Relaxed structures from a DFT study of N on O's site in amorphous In-Ga-Zn oxide (In:Ga:Zn = 5:1:6)

They can include metastable forms and reference structures, such as a clean host or a free molecule. Learned potentials proposed many of the starting structures, and made any amorphous part.

A periodic cell (Ga6In30NO89Zn36, charge +1), relaxed in r2SCAN:
162
Lattice="12.7547 0 0 0 12.7547 0 0 0 12.7547" pbc="T T T"
Zn 12.436 8.408 0.026
In 1.264 11.638 0.017
In 7.555 11.364 0.071
O 7.322 0.675 0.226
In 8.729 2.299 0.237
O 1.986 1.094 0.259
Zn 4.688 10.165 0.418
O 0.892 4.173 0.517
Zn 10.256 6.044 0.478
Zn 9.781 9.463 0.637
In 11.721 3.358 0.746
O 6.848 3.217 0.822
O 3.139 11.442 1.098
O 2.516 6.169 1.404
Zn 3.049 4.27 1.537
O 6.864 7.261 1.502
In 6.385 5.119 1.553
O 9.91 7.705 1.647
O 3.614 8.786 1.622
O 9.149 11.126 1.552
O 12.707 12.102 1.648
Zn 0.543 5.75 1.662
O 0.313 7.739 1.73
O 6.252 10.048 1.708
O 4.67 1.173 1.806
In 10.557 0.249 1.946
O 11.512 5.149 2.132
In 6.738 1.099 2.163
In 1.155 1.314 2.151
O 11.979 1.98 2.212
O 8.913 1.714 2.34
O 4.669 4.777 2.715
In 5.37 8.385 2.675
O 8.108 5.021 2.783
O 2.321 2.928 2.852
Zn 7.781 10.476 2.909
Ga 2.952 11.217 2.882
In 2.037 8.036 2.951
In 8.399 7.06 3.094
In 11.499 7.808 3.122
In 4.401 2.645 3.445
O 1.666 10.035 3.494
O 7.191 12.25 3.542
In 12.64 11.28 3.593
O 1.857 12.678 3.615
O 6.443 2.516 3.705
O 11.23 9.734 3.722
In 8.393 3.2 3.804
O 10.757 12.529 3.929
Ga 11.286 4.851 3.983
O 4.332 10.797 3.99
O 6.272 6.99 4.082
O 8.175 8.951 4.205
O 10.273 6.498 4.264
O 3.662 7.742 4.266
O 0.456 7.601 4.472
Zn 8.752 0.078 4.574
Zn 1.634 3.547 4.613
O 10.247 3.551 4.631
Zn 5.535 12.215 4.602
O 0.247 4.802 4.681
In 4.566 5.808 4.707
O 4.246 1.098 4.907
Zn 9.747 9.874 5.043
O 3.56 4.026 5.076
Ga 2.559 0.445 5.257
O 8.387 1.742 5.547
Zn 12.705 9.19 5.584
In 3.443 9.63 5.556
O 12.703 11.229 5.746
O 1.729 1.97 5.939
In 6.733 7.947 5.882
Zn 11.085 12.272 5.876
Zn 0.543 6.295 5.962
O 9.244 11.513 5.987
Zn 10.09 2.418 6.249
Zn 10.095 7.038 6.172
O 5.441 9.479 6.218
O 10.867 8.842 6.318
O 2.929 11.781 6.408
O 6.216 12.458 6.39
Zn 3.606 2.78 6.564
O 1.682 9.218 6.595
O 5.106 6.452 6.732
O 8.236 6.849 6.821
O 11.274 1.097 6.914
In 6.704 1.735 6.881
O 6.479 3.797 6.918
O 11.599 6.154 6.958
Zn 8.101 4.816 7.249
Zn 0.324 1.822 7.347
Zn 1.216 11.212 7.334
Zn 7.824 11.699 7.306
Zn 4.498 12.434 7.38
O 9.687 3.825 7.509
O 1.748 6.509 7.558
O 4.622 1.579 7.841
Zn 3.574 7.166 7.772
Ga 11.221 4.696 7.922
O 0.015 3.629 8.15
O 3.44 3.914 8.125
Zn 5.701 9.827 8.13
Zn 10.868 9.024 8.186
O 0.574 0.105 8.308
Zn 1.111 8.312 8.275
O 7.581 10.094 8.317
In 5.42 4.95 8.378
Zn 1.763 4.776 8.53
Zn 11.328 12.605 8.546
O 7.434 0.622 8.576
O 4.018 8.883 8.612
Zn 7.995 7.209 8.89
O 4.828 11.429 9.01
O 7.54 5.322 9.123
O 1.361 10.249 9.131
O 10.756 10.801 9.128
Ga 3.978 2.429 9.393
O 9.605 8.13 9.397
O 12.309 8.235 9.396
O 4.2 6.317 9.576
O 10.598 1.139 9.799
O 10.874 5.036 9.774
Zn 8.726 1.043 9.936
Zn 1.536 0.194 9.952
O 2.315 1.969 9.983
In 3.252 10.363 10.026
Zn 12.334 3.708 10.119
O 5.043 3.803 10.137
In 8.742 9.956 10.1
Zn 4.973 8 10.154
O 6.841 8.103 10.184
In 6.166 12.473 10.2
Zn 10.945 7.077 10.425
In 12.386 10.158 10.442
O 1.38 4.617 10.457
In 8.938 4.598 10.613
O 8.134 11.903 10.765
O 4.964 1.309 10.922
O 8.046 2.708 10.937
O 2.735 12.016 11.18
O 12.692 12.231 11.178
Ga 11.491 0.859 11.351
In 4.021 5.438 11.477
O 4.112 9.117 11.511
O 12.444 2.455 11.564
O 9.021 6.379 11.711
In 1.855 2.865 11.81
In 5.972 2.97 11.763
Zn 0.845 5.825 11.818
O 11.085 9.505 11.977
O 11.89 6.604 12.108
In 7.293 7.455 12.145
O 1.146 9.606 12.128
O 5.519 11.585 12.098
O 5.977 5.656 12.245
O 8.197 9.426 12.15
O 3.739 3.61 12.571
Zn 2.659 8.429 12.615
In 4.054 0.351 12.702
O 9.96 4.022 12.666
N 2.494 6.516 12.668
O 10.349 0.932 12.753

A periodic cell (Ga6In30NO89Zn36, charge +1), relaxed in HSE06:
162
Lattice="12.7547 0 0 0 12.7547 0 0 0 12.7547" pbc="T T T"
O 10.341 0.921 0.001
Zn 12.454 8.405 0.029
In 1.272 11.629 0.02
In 7.576 11.388 0.054
O 7.339 0.696 0.223
In 8.742 2.313 0.236
O 1.995 1.096 0.258
Zn 4.691 10.178 0.431
O 0.888 4.176 0.5
Zn 10.278 6.051 0.467
Zn 9.778 9.469 0.629
In 11.736 3.365 0.743
O 6.869 3.251 0.779
O 3.141 11.447 1.112
O 2.519 6.158 1.368
Zn 3.062 4.267 1.525
O 6.889 7.256 1.504
O 9.12 11.124 1.542
In 6.389 5.12 1.551
O 3.599 8.766 1.646
O 12.72 12.106 1.646
Zn 0.549 5.75 1.653
O 0.317 7.73 1.746
O 9.924 7.706 1.653
O 6.219 10.013 1.731
O 4.689 1.198 1.775
In 10.567 0.283 1.945
In 6.744 1.102 2.148
In 1.17 1.309 2.141
O 11.524 5.139 2.131
O 12.003 1.977 2.185
O 8.915 1.728 2.329
In 5.363 8.339 2.644
O 4.676 4.777 2.707
O 2.331 2.922 2.842
O 8.084 5.033 2.808
Zn 7.751 10.47 2.893
Ga 2.932 11.221 2.892
In 2.022 8.053 2.97
In 8.41 7.063 3.08
In 11.503 7.81 3.126
In 4.409 2.65 3.433
O 1.63 10.046 3.459
O 7.169 12.257 3.524
In 12.62 11.281 3.577
O 1.857 12.691 3.613
O 6.449 2.531 3.655
O 11.233 9.726 3.727
In 8.391 3.203 3.788
O 10.744 12.522 3.901
Ga 11.29 4.848 3.977
O 4.289 10.82 4.026
O 6.233 6.989 4.071
O 8.169 8.929 4.196
O 10.282 6.497 4.254
O 3.626 7.731 4.284
O 0.448 7.608 4.478
Zn 8.721 0.079 4.571
Zn 1.64 3.544 4.601
O 10.243 3.545 4.599
Zn 5.523 12.235 4.602
O 0.246 4.797 4.683
In 4.542 5.813 4.7
O 4.246 1.115 4.889
Zn 9.738 9.86 5.043
O 3.567 4.03 5.063
Ga 2.567 0.455 5.249
O 8.365 1.75 5.54
Zn 12.696 9.209 5.575
In 3.45 9.625 5.567
O 12.695 11.242 5.724
Zn 11.075 12.283 5.848
O 1.736 1.974 5.934
In 6.714 7.911 5.866
Zn 0.533 6.296 5.966
O 9.232 11.512 5.969
Zn 10.079 2.42 6.23
Zn 10.096 7.039 6.164
O 5.43 9.434 6.236
O 10.859 8.844 6.329
O 2.929 11.806 6.412
O 6.211 12.466 6.394
Zn 3.607 2.794 6.566
O 1.687 9.244 6.589
O 5.109 6.421 6.728
O 8.224 6.857 6.817
O 11.262 1.092 6.906
In 6.714 1.727 6.91
O 6.486 3.775 6.958
O 11.593 6.152 6.965
Zn 0.316 1.816 7.329
Zn 8.099 4.817 7.263
Zn 1.218 11.226 7.324
Zn 7.819 11.689 7.301
Zn 4.496 12.445 7.392
O 9.695 3.837 7.478
O 1.754 6.519 7.568
O 4.623 1.587 7.844
Zn 3.595 7.139 7.79
Ga 11.22 4.693 7.921
O 0.005 3.624 8.144
O 3.447 3.916 8.137
Zn 5.688 9.819 8.139
Zn 10.862 9.039 8.197
O 0.574 0.11 8.312
Zn 1.131 8.331 8.278
O 7.566 10.109 8.344
In 5.432 4.934 8.396
Zn 1.761 4.776 8.534
O 7.427 0.618 8.59
O 4.007 8.867 8.641
Zn 11.337 12.616 8.559
Zn 7.994 7.213 8.9
O 4.818 11.422 9.019
O 7.551 5.322 9.133
O 1.366 10.261 9.143
O 10.758 10.805 9.146
Ga 3.982 2.432 9.394
O 9.602 8.138 9.413
O 12.316 8.255 9.392
O 4.224 6.293 9.595
O 10.597 1.125 9.82
O 10.862 5.026 9.77
Zn 8.723 1.042 9.948
Zn 1.534 0.194 9.964
O 2.336 1.959 10.003
In 3.247 10.358 10.039
Zn 12.326 3.69 10.113
O 5.066 3.783 10.146
In 8.735 9.955 10.102
Zn 4.965 7.993 10.178
O 6.833 8.092 10.198
In 6.159 12.453 10.201
O 1.357 4.596 10.448
Zn 10.973 7.076 10.403
In 12.386 10.161 10.45
In 8.94 4.604 10.622
O 8.12 11.899 10.761
O 4.976 1.29 10.926
O 8.064 2.719 10.939
O 2.74 12.007 11.191
O 12.698 12.227 11.191
Ga 11.495 0.851 11.366
In 4.039 5.431 11.496
O 4.113 9.133 11.523
O 12.447 2.444 11.568
O 9.006 6.36 11.731
In 1.853 2.865 11.808
In 5.991 2.926 11.751
Zn 0.865 5.82 11.804
O 11.11 9.52 11.998
O 11.906 6.61 12.095
In 7.303 7.458 12.148
O 8.193 9.435 12.142
O 1.156 9.609 12.133
O 5.539 11.599 12.12
O 5.955 5.713 12.274
O 3.731 3.608 12.552
Zn 2.672 8.422 12.625
In 4.051 0.347 12.703
O 9.982 4.011 12.668
N 2.509 6.503 12.667

A periodic cell (Ga6In30NO89Zn36, net moment 1 μB), relaxed in r2SCAN:
162
Lattice="12.7547 0 0 0 12.7547 0 0 0 12.7547" pbc="T T T"
Zn 12.473 8.403 0.029
In 7.614 11.416 0.027
In 1.296 11.627 0.022
O 7.334 0.721 0.179
In 8.78 2.313 0.219
O 2.017 1.089 0.255
Zn 4.746 10.158 0.377
O 0.937 4.315 0.478
Zn 10.271 6.063 0.463
Zn 9.812 9.481 0.636
In 11.78 3.431 0.748
O 6.897 3.246 0.767
O 3.188 11.376 1.087
Zn 3.066 4.489 1.532
In 6.445 5.154 1.474
O 6.889 7.301 1.468
O 9.155 11.142 1.533
O 9.936 7.718 1.631
O 3.581 8.598 1.641
O 12.73 12.101 1.64
O 4.709 1.181 1.73
O 0.36 7.733 1.722
O 6.236 10.054 1.688
Zn 0.553 5.762 1.759
In 10.6 0.269 1.935
In 6.76 1.104 2.129
In 1.195 1.306 2.165
O 12.018 1.99 2.154
O 11.494 5.148 2.157
O 8.931 1.722 2.321
O 4.761 4.792 2.639
O 8.156 5.036 2.72
In 5.371 8.417 2.691
O 2.366 2.928 2.758
O 2.177 5.767 2.797
Zn 7.785 10.48 2.873
Ga 2.959 11.142 2.873
In 8.409 7.08 3.066
In 11.523 7.823 3.108
In 2.051 7.911 3.095
In 4.393 2.638 3.382
O 1.661 9.975 3.473
O 7.204 12.255 3.502
In 12.666 11.254 3.578
O 1.879 12.623 3.594
O 6.438 2.519 3.664
O 11.206 9.755 3.665
In 8.372 3.219 3.77
O 10.787 12.548 3.914
Ga 11.248 4.872 4.009
O 6.311 6.982 4.038
O 4.366 10.746 3.96
Zn 1.755 4.194 4.136
O 8.176 8.971 4.16
O 10.26 6.534 4.266
O 3.768 7.839 4.355
Zn 8.769 0.085 4.532
O 0.389 7.609 4.548
O 10.191 3.578 4.636
In 4.556 5.829 4.599
Zn 5.542 12.211 4.554
O 4.269 1.044 4.795
O 0.119 4.734 4.871
O 3.564 4.051 5.003
Zn 9.743 9.879 5.004
Ga 2.594 0.419 5.232
O 8.381 1.735 5.51
Zn 12.718 9.204 5.623
In 3.504 9.649 5.607
O 12.72 11.225 5.737
In 6.698 7.904 5.866
O 9.249 11.52 5.949
Zn 11.097 12.26 5.86
O 1.784 1.842 6.025
Zn 0.478 6.294 6.031
Zn 10.084 2.403 6.224
Zn 10.09 7.075 6.168
O 5.513 9.506 6.244
O 10.855 8.88 6.312
O 2.979 11.737 6.386
O 6.221 12.462 6.355
Zn 3.416 2.833 6.522
O 1.708 9.224 6.611
O 5.11 6.438 6.653
In 6.684 1.745 6.823
O 8.234 6.863 6.814
O 11.26 1.078 6.911
O 6.533 3.81 6.86
O 11.549 6.21 7.053
Zn 8.146 4.829 7.227
Zn 0.327 1.798 7.288
Zn 1.249 11.221 7.33
Zn 7.833 11.723 7.263
Zn 4.513 12.456 7.363
O 9.695 3.796 7.505
O 1.751 6.505 7.576
Zn 3.596 7.152 7.73
O 4.617 1.611 7.771
Ga 11.219 4.679 7.922
O 12.747 3.595 8.126
O 3.436 3.929 8.111
Zn 10.899 9.021 8.183
Zn 5.742 9.832 8.153
O 0.58 0.085 8.316
In 5.453 4.925 8.29
Zn 1.15 8.32 8.29
O 7.606 10.171 8.348
O 7.454 0.661 8.54
Zn 1.731 4.754 8.526
O 4.03 8.889 8.591
Zn 11.35 12.612 8.555
Zn 8.005 7.22 8.883
O 4.842 11.444 8.992
O 7.564 5.328 9.095
O 1.391 10.251 9.138
O 10.783 10.805 9.138
Ga 3.99 2.424 9.343
O 9.623 8.136 9.387
O 12.33 8.245 9.393
O 4.326 6.32 9.452
O 10.656 1.178 9.807
O 10.874 5.01 9.777
Zn 8.774 1.075 9.883
Zn 1.552 0.204 9.953
O 2.359 1.961 10.009
In 3.281 10.364 10.023
Zn 12.298 3.616 10.1
O 5.088 3.782 10.1
Zn 4.986 8.006 10.136
In 8.803 9.991 10.083
O 6.859 8.146 10.155
In 6.216 12.473 10.154
O 1.298 4.53 10.414
Zn 10.963 7.064 10.398
In 12.423 10.157 10.451
In 8.938 4.618 10.603
O 8.192 11.95 10.735
O 4.987 1.295 10.88
O 8.087 2.713 10.909
O 2.76 12.013 11.177
O 12.723 12.232 11.182
In 4.126 5.41 11.342
Ga 11.519 0.851 11.376
O 4.166 9.139 11.51
O 12.472 2.443 11.621
In 6.024 2.91 11.726
Zn 0.831 5.835 11.738
O 9.029 6.394 11.702
In 1.89 2.896 11.828
O 11.13 9.532 11.997
N 2.547 6.605 12.102
O 11.885 6.619 12.085
In 7.317 7.506 12.118
O 8.239 9.465 12.124
O 1.186 9.606 12.126
O 5.576 11.594 12.06
O 6.035 5.701 12.178
O 3.735 3.712 12.589
O 10.001 4.029 12.648
Zn 2.701 8.407 12.643
In 4.074 0.326 12.667
O 10.322 0.861 12.727

A periodic cell (Ga6In30NO89Zn36, net moment 1 μB), relaxed in HSE06:
162
Lattice="12.7547 0 0 0 12.7547 0 0 0 12.7547" pbc="T T T"
Zn 12.481 8.406 0.034
In 1.307 11.623 0.025
O 7.353 0.767 0.163
In 8.803 2.342 0.223
O 2.027 1.087 0.255
Zn 10.285 6.079 0.448
Zn 4.769 10.18 0.378
O 0.936 4.333 0.473
Zn 9.8 9.482 0.625
O 6.925 3.299 0.703
In 11.801 3.446 0.753
O 3.194 11.374 1.096
Zn 3.058 4.486 1.541
In 6.438 5.162 1.465
O 6.913 7.299 1.472
O 9.119 11.139 1.517
O 9.944 7.721 1.634
O 12.743 12.108 1.639
O 4.732 1.202 1.693
O 0.348 7.728 1.735
O 3.552 8.542 1.666
O 6.181 10.009 1.731
Zn 0.553 5.764 1.775
In 10.621 0.315 1.938
In 6.768 1.106 2.109
O 12.048 1.994 2.134
In 1.213 1.297 2.157
O 11.5 5.138 2.164
O 8.934 1.74 2.308
O 4.761 4.798 2.631
O 8.126 5.048 2.738
In 5.351 8.354 2.662
O 2.373 2.913 2.759
O 2.172 5.764 2.817
Zn 7.744 10.467 2.848
Ga 2.944 11.136 2.879
In 8.411 7.084 3.055
In 11.518 7.825 3.114
In 2.034 7.908 3.114
In 4.4 2.641 3.365
O 1.633 9.975 3.437
O 7.184 12.263 3.477
O 6.443 2.536 3.602
In 12.657 11.251 3.561
O 1.879 12.628 3.591
O 11.216 9.749 3.675
In 8.367 3.226 3.753
O 10.772 12.542 3.885
Ga 11.248 4.871 4.01
O 6.277 6.974 4.032
O 4.324 10.774 3.999
Zn 1.755 4.18 4.138
O 8.174 8.955 4.14
O 10.263 6.533 4.258
O 3.74 7.832 4.379
Zn 8.741 0.084 4.524
O 10.184 3.569 4.606
In 4.526 5.829 4.588
O 0.378 7.612 4.554
Zn 5.533 12.229 4.55
O 4.269 1.063 4.778
O 0.115 4.733 4.87
O 3.574 4.046 4.995
Zn 9.73 9.865 4.998
Ga 2.603 0.422 5.222
O 8.358 1.741 5.499
Zn 12.707 9.221 5.609
In 3.507 9.648 5.616
O 12.715 11.238 5.713
Zn 11.089 12.27 5.829
In 6.66 7.854 5.862
O 9.239 11.52 5.928
O 1.796 1.839 6.024
Zn 0.465 6.294 6.037
Zn 10.072 2.402 6.205
Zn 10.083 7.077 6.163
O 10.845 8.883 6.32
O 5.498 9.454 6.274
O 2.982 11.753 6.388
O 6.22 12.467 6.356
Zn 3.43 2.831 6.522
O 5.106 6.4 6.648
O 1.706 9.248 6.606
O 8.216 6.868 6.813
O 11.251 1.072 6.901
In 6.698 1.733 6.854
O 6.539 3.785 6.904
O 11.537 6.207 7.057
Zn 8.144 4.829 7.245
Zn 0.323 1.793 7.27
Zn 1.252 11.232 7.32
Zn 7.83 11.707 7.253
Zn 4.516 12.456 7.371
O 9.704 3.804 7.477
O 1.754 6.51 7.587
Zn 3.614 7.121 7.747
O 4.627 1.607 7.781
Ga 11.22 4.675 7.92
O 12.74 3.591 8.122
O 3.445 3.915 8.125
Zn 10.896 9.036 8.19
Zn 5.731 9.808 8.175
O 0.586 0.089 8.319
In 5.46 4.902 8.309
Zn 1.173 8.338 8.293
O 7.587 10.202 8.391
Zn 1.735 4.75 8.533
O 7.455 0.658 8.552
O 4.011 8.865 8.629
Zn 11.366 12.624 8.566
Zn 7.999 7.224 8.897
O 4.834 11.431 9.001
O 7.575 5.326 9.108
O 1.396 10.266 9.153
O 10.786 10.81 9.155
Ga 3.998 2.419 9.349
O 9.619 8.144 9.398
O 12.338 8.268 9.385
O 4.348 6.287 9.462
O 10.669 1.171 9.826
O 10.868 5.004 9.771
Zn 8.784 1.079 9.887
Zn 1.555 0.204 9.965
O 2.384 1.949 10.037
In 3.277 10.358 10.035
Zn 12.294 3.602 10.096
O 5.108 3.757 10.119
In 8.812 9.996 10.085
In 6.22 12.443 10.14
Zn 4.963 7.984 10.171
O 6.838 8.136 10.16
O 1.284 4.509 10.412
Zn 10.992 7.069 10.369
In 12.426 10.161 10.46
In 8.947 4.631 10.607
O 8.198 11.959 10.725
O 5.008 1.267 10.873
O 8.126 2.725 10.902
O 2.771 12.004 11.189
O 12.732 12.232 11.195
Ga 11.529 0.85 11.394
In 4.138 5.386 11.353
O 4.171 9.164 11.526
O 12.477 2.441 11.634
In 6.076 2.843 11.696
Zn 0.837 5.83 11.723
O 9.001 6.378 11.721
In 1.887 2.899 11.832
N 2.561 6.616 12.048
O 11.143 9.548 12.008
O 11.892 6.633 12.067
In 7.316 7.518 12.118
O 8.227 9.482 12.108
O 1.185 9.614 12.132
O 5.617 11.617 12.082
O 5.988 5.787 12.211
O 3.704 3.723 12.588
O 10.031 4.03 12.65
In 4.075 0.322 12.661
O 10.321 0.86 12.735
Zn 2.711 8.414 12.651
In 7.66 11.466 12.751

A periodic cell (Ga6In30NO89Zn36, charge -1), relaxed in r2SCAN:
162
Lattice="12.7547 0 0 0 12.7547 0 0 0 12.7547" pbc="T T T"
In 7.564 11.359 0.047
In 1.29 11.587 0.025
Zn 12.533 8.371 0.052
O 7.329 0.662 0.199
In 8.755 2.272 0.201
O 1.997 1.066 0.256
Zn 4.681 10.137 0.392
O 0.891 4.241 0.52
Zn 10.343 6.06 0.465
Zn 9.839 9.484 0.646
In 11.754 3.389 0.738
O 6.902 3.208 0.777
O 3.169 11.388 1.094
Zn 3.248 5.212 1.323
In 6.495 5.139 1.441
O 6.905 7.3 1.449
O 9.158 11.135 1.54
O 9.955 7.713 1.634
O 12.712 12.065 1.636
O 4.692 1.167 1.712
O 3.611 8.664 1.662
O 6.262 10.073 1.662
Zn 0.605 5.672 1.831
O 0.373 7.677 1.753
In 10.573 0.235 1.923
In 6.735 1.115 2.127
O 11.966 1.948 2.15
In 1.157 1.292 2.159
O 11.496 5.138 2.162
O 8.91 1.703 2.326
O 4.751 4.887 2.556
O 8.171 5.042 2.719
In 5.4 8.432 2.68
O 2.282 2.839 2.867
O 2.183 5.807 2.949
Zn 7.786 10.497 2.889
Ga 2.948 11.148 2.878
In 8.418 7.087 3.059
In 11.534 7.812 3.12
In 2.046 7.938 3.118
In 4.325 2.698 3.262
O 1.651 9.98 3.485
O 7.189 12.269 3.508
O 6.384 2.58 3.613
In 12.657 11.258 3.592
O 1.845 12.604 3.607
O 11.205 9.748 3.671
In 8.342 3.213 3.761
O 10.776 12.542 3.917
Ga 11.232 4.864 4.009
O 6.312 6.993 4.026
O 4.364 10.781 3.961
Zn 1.737 4.165 4.132
O 8.177 8.976 4.157
O 10.255 6.533 4.273
O 3.776 7.88 4.367
Zn 8.766 0.09 4.522
Zn 5.514 12.273 4.544
O 10.161 3.577 4.63
In 4.52 5.863 4.567
O 0.376 7.624 4.584
O 4.257 1.097 4.757
O 0.097 4.729 4.881
O 3.593 4.069 4.97
Zn 9.743 9.88 5.009
Ga 2.593 0.459 5.208
O 8.36 1.738 5.5
Zn 12.713 9.215 5.645
In 3.512 9.681 5.608
O 12.702 11.226 5.757
In 6.692 7.898 5.865
O 9.238 11.525 5.947
Zn 11.085 12.271 5.867
Zn 0.471 6.284 6.037
O 1.788 1.852 6.056
Zn 10.078 2.397 6.21
Zn 10.097 7.067 6.175
O 5.52 9.512 6.24
O 10.844 8.88 6.324
O 2.972 11.766 6.373
O 6.202 12.47 6.352
Zn 3.443 2.847 6.478
O 5.113 6.444 6.635
O 1.718 9.249 6.615
In 6.677 1.746 6.836
O 6.564 3.812 6.846
O 8.236 6.862 6.812
O 11.267 1.089 6.914
O 11.547 6.202 7.077
Zn 8.175 4.823 7.236
Zn 0.336 1.813 7.321
Zn 1.256 11.241 7.336
Zn 7.816 11.725 7.257
Zn 4.497 12.464 7.37
O 9.719 3.781 7.507
O 1.757 6.518 7.575
Zn 3.605 7.159 7.716
O 4.614 1.617 7.762
Ga 11.235 4.664 7.948
O 3.436 3.937 8.079
Zn 5.736 9.843 8.145
O 0.024 3.612 8.167
Zn 10.905 9.009 8.195
O 0.581 0.093 8.338
In 5.466 4.925 8.256
Zn 1.162 8.33 8.288
O 7.609 10.154 8.323
O 7.45 0.645 8.537
Zn 1.757 4.774 8.549
O 4.035 8.889 8.591
Zn 11.353 12.599 8.558
Zn 8.033 7.212 8.881
O 4.829 11.44 8.993
O 7.598 5.326 9.097
O 1.391 10.248 9.139
O 10.786 10.79 9.15
Ga 3.981 2.44 9.33
O 4.355 6.325 9.426
O 9.641 8.129 9.407
O 12.341 8.237 9.394
O 10.629 1.133 9.808
O 10.883 5.002 9.796
Zn 8.75 1.064 9.9
Zn 1.551 0.239 9.982
O 2.361 1.993 10.038
O 5.134 3.769 10.023
In 3.274 10.344 10.044
Zn 5.013 8.006 10.126
In 8.785 9.981 10.072
Zn 12.378 3.705 10.163
O 6.887 8.149 10.154
In 6.198 12.47 10.167
Zn 11.001 7.036 10.409
O 1.378 4.601 10.461
In 12.431 10.139 10.462
In 8.938 4.6 10.631
O 8.16 11.921 10.742
O 4.984 1.284 10.871
O 8.06 2.698 10.914
O 2.748 12.002 11.177
O 12.723 12.215 11.189
In 4.138 5.404 11.298
Ga 11.529 0.855 11.363
O 4.152 9.088 11.506
O 12.493 2.435 11.599
O 9.096 6.397 11.704
In 5.943 2.943 11.752
In 1.952 2.923 11.908
Zn 0.997 5.869 11.878
O 6.114 5.649 12.127
O 11.972 6.594 12.077
In 7.361 7.482 12.106
O 8.273 9.446 12.126
O 1.25 9.547 12.116
O 11.197 9.529 12.054
O 5.533 11.557 12.052
O 3.884 3.622 12.509
N 2.746 6.357 12.553
Zn 2.736 8.253 12.629
In 4.056 0.327 12.652
O 10.327 0.859 12.715
O 9.977 4.008 12.652

A periodic cell (Ga6In30NO89Zn36, charge -1), relaxed in HSE06:
162
Lattice="12.7547 0 0 0 12.7547 0 0 0 12.7547" pbc="T T T"
In 7.584 11.38 0.03
In 1.299 11.581 0.028
Zn 12.542 8.374 0.053
O 7.353 0.676 0.206
In 8.762 2.287 0.201
O 2.008 1.069 0.257
Zn 4.691 10.156 0.398
O 0.893 4.24 0.512
Zn 10.362 6.063 0.456
Zn 9.834 9.486 0.63
O 6.919 3.239 0.741
In 11.77 3.385 0.733
O 3.172 11.389 1.105
Zn 3.251 5.258 1.326
In 6.493 5.143 1.44
O 6.923 7.297 1.449
O 9.14 11.135 1.523
O 9.965 7.716 1.637
O 12.726 12.068 1.633
O 4.712 1.19 1.682
O 3.601 8.638 1.691
O 6.239 10.047 1.676
Zn 0.597 5.677 1.823
O 0.363 7.675 1.765
In 10.578 0.266 1.922
In 6.74 1.119 2.117
O 11.99 1.945 2.131
In 1.171 1.281 2.152
O 11.497 5.121 2.155
O 8.912 1.72 2.318
O 4.75 4.904 2.547
O 8.14 5.058 2.744
In 5.4 8.398 2.652
O 2.289 2.815 2.875
O 2.174 5.812 2.946
Zn 7.767 10.495 2.868
Ga 2.934 11.138 2.884
In 8.424 7.095 3.046
In 11.533 7.819 3.124
In 2.03 7.937 3.135
In 4.328 2.697 3.249
O 1.625 9.978 3.453
O 7.174 12.275 3.491
O 6.386 2.599 3.566
In 12.65 11.259 3.575
O 1.846 12.603 3.604
In 8.338 3.218 3.747
O 11.218 9.744 3.686
O 10.761 12.535 3.89
Ga 11.231 4.861 3.999
O 6.277 7.005 4.021
O 4.335 10.788 3.984
Zn 1.742 4.158 4.12
O 8.182 8.966 4.131
O 10.261 6.534 4.26
O 3.736 7.867 4.398
Zn 8.74 0.092 4.523
Zn 5.507 12.278 4.545
O 10.152 3.576 4.607
In 4.495 5.869 4.558
O 0.366 7.629 4.587
O 4.258 1.104 4.739
O 0.096 4.733 4.863
O 3.603 4.072 4.958
Zn 9.735 9.87 5.01
Ga 2.6 0.46 5.197
O 8.34 1.747 5.494
Zn 12.701 9.232 5.631
In 3.512 9.677 5.612
O 12.698 11.241 5.734
Zn 11.081 12.285 5.835
In 6.659 7.853 5.868
O 9.232 11.527 5.934
Zn 0.457 6.283 6.036
O 1.801 1.847 6.055
Zn 10.067 2.401 6.196
Zn 10.093 7.067 6.167
O 10.835 8.879 6.334
O 5.505 9.466 6.262
O 2.978 11.777 6.37
O 6.203 12.474 6.356
Zn 3.45 2.851 6.473
O 5.111 6.412 6.634
O 1.715 9.273 6.611
O 8.221 6.866 6.81
O 11.261 1.086 6.904
In 6.688 1.736 6.865
O 6.567 3.79 6.886
O 11.535 6.194 7.075
Zn 0.335 1.806 7.304
Zn 8.172 4.819 7.257
Zn 1.26 11.25 7.325
Zn 7.816 11.714 7.256
Zn 4.499 12.468 7.377
O 9.727 3.788 7.488
O 1.759 6.526 7.581
Zn 3.619 7.136 7.731
O 4.622 1.617 7.77
Ga 11.235 4.661 7.95
O 3.443 3.931 8.084
O 0.019 3.611 8.162
Zn 10.897 9.023 8.205
Zn 5.725 9.836 8.156
O 0.585 0.094 8.341
In 5.471 4.908 8.272
Zn 1.178 8.346 8.289
O 7.597 10.167 8.351
O 7.449 0.64 8.548
Zn 1.759 4.773 8.549
O 4.024 8.873 8.622
Zn 11.364 12.612 8.568
Zn 8.032 7.213 8.895
O 4.824 11.435 9.003
O 7.612 5.325 9.111
O 1.397 10.258 9.154
O 10.786 10.795 9.166
Ga 3.985 2.443 9.329
O 4.37 6.302 9.439
O 9.636 8.138 9.422
O 12.345 8.257 9.387
O 10.628 1.12 9.828
O 10.88 4.996 9.794
Zn 8.746 1.071 9.915
Zn 1.551 0.24 9.994
O 5.15 3.753 10.026
O 2.383 1.983 10.057
In 8.785 9.986 10.075
In 3.271 10.342 10.055
Zn 12.383 3.692 10.157
Zn 4.999 7.994 10.15
O 6.873 8.133 10.166
In 6.193 12.459 10.166
Zn 11.024 7.039 10.391
O 1.377 4.582 10.456
In 12.433 10.143 10.466
In 8.947 4.601 10.637
O 8.149 11.921 10.74
O 5 1.269 10.88
O 8.073 2.71 10.919
O 2.755 11.994 11.188
O 12.728 12.213 11.201
In 4.149 5.393 11.309
Ga 11.535 0.852 11.376
O 4.154 9.107 11.519
O 12.501 2.426 11.6
O 9.079 6.375 11.723
In 5.942 2.922 11.751
In 1.96 2.924 11.91
Zn 1.007 5.856 11.862
O 11.984 6.603 12.066
In 7.368 7.48 12.105
O 8.265 9.453 12.113
O 11.212 9.541 12.059
O 1.252 9.553 12.124
O 5.555 11.575 12.069
O 6.087 5.694 12.153
O 3.891 3.612 12.481
N 2.753 6.359 12.534
Zn 2.752 8.256 12.643
In 4.055 0.325 12.651
O 10.331 0.869 12.724
O 10 3.994 12.65
